Crystal record: Cs4Li4PoTe3 (I4mm)

This crystal was derived from CsNaPo (P4/nmm; itself a constructed crystal) by replacing 75% of the Po by Te in an ordered pattern, then replacing Na by Li.

We optimised the atoms and lattice with plane-wave r2SCAN in our DFT code, keeping the symmetry. For comparison we relaxed it with PBEsol (our DFT code) and the machine-learned potential PET-MAD-S 1.6.

Computing times, on virtual CPUs of a shared AMD EPYC server
Method | k-points | One run
r2SCAN (our DFT code) | 5×5×5 | 2.2 min on 2 CPUs
PBEsol (our DFT code) | 5×5×5 | 3.1 min on 1 CPU
r2SCAN+rVV10 (our DFT code) | 5×5×5 | 56 s on 2 CPUs
HSE06 (VASP) | 3×3×3 | not given
PET-MAD-S 1.6 | n/a | under 1 s on 1 CPU
One run is the wall time to compute the 12-atom cell from scratch, at fixed geometry with those k-points, plus any analysis of its bands, orbitals and charges, which differs between methods.

Spin-orbit coupling is left out of the properties listed below, though the crystal holds Te. Spin-orbit coupling splits the 6p bands of Po by 2 eV or more, so the gaps, masses and densities of states of a method without it are rough.

Property | Method and value
Band gap (eV) | r2SCAN gives 2.64, PBEsol gives 2.13
Formation energy (eV/atom) | r2SCAN gives −1.228, PBEsol gives −1.047, PET-MAD-S 1.6 gives −1.248
Volume per atom (Å³) | r2SCAN gives 36.24, PBEsol gives 34.46, PET-MAD-S 1.6 gives 35.73
Bulk modulus (GPa) | PBEsol gives 17, PET-MAD-S 1.6 gives 17

In r2SCAN the gap is indirect; the valence edge is mainly Te p and Po p.

At 0 K, r2SCAN finds no imaginary vibration at the zone centre.

data_Cs4Li4PoTe3
_symmetry_space_group_name_H-M 'I4mm'
_symmetry_Int_Tables_number 107
_cell_length_a 7.209
_cell_length_b 7.209
_cell_length_c 16.736
_cell_angle_alpha 90
_cell_angle_beta 90
_cell_angle_gamma 90
loop_
_atom_site_label
_atom_site_fract_x
_atom_site_fract_y
_atom_site_fract_z
Li1 0.2458 0.2458 0.249
Cs1 0 0.5 0.4204
Cs2 0 0 0.5809
Cs3 0 0 0.0813
Te1 0 0.5 0.1631
Te2 0 0 0.3364
Po1 0 0 0.8385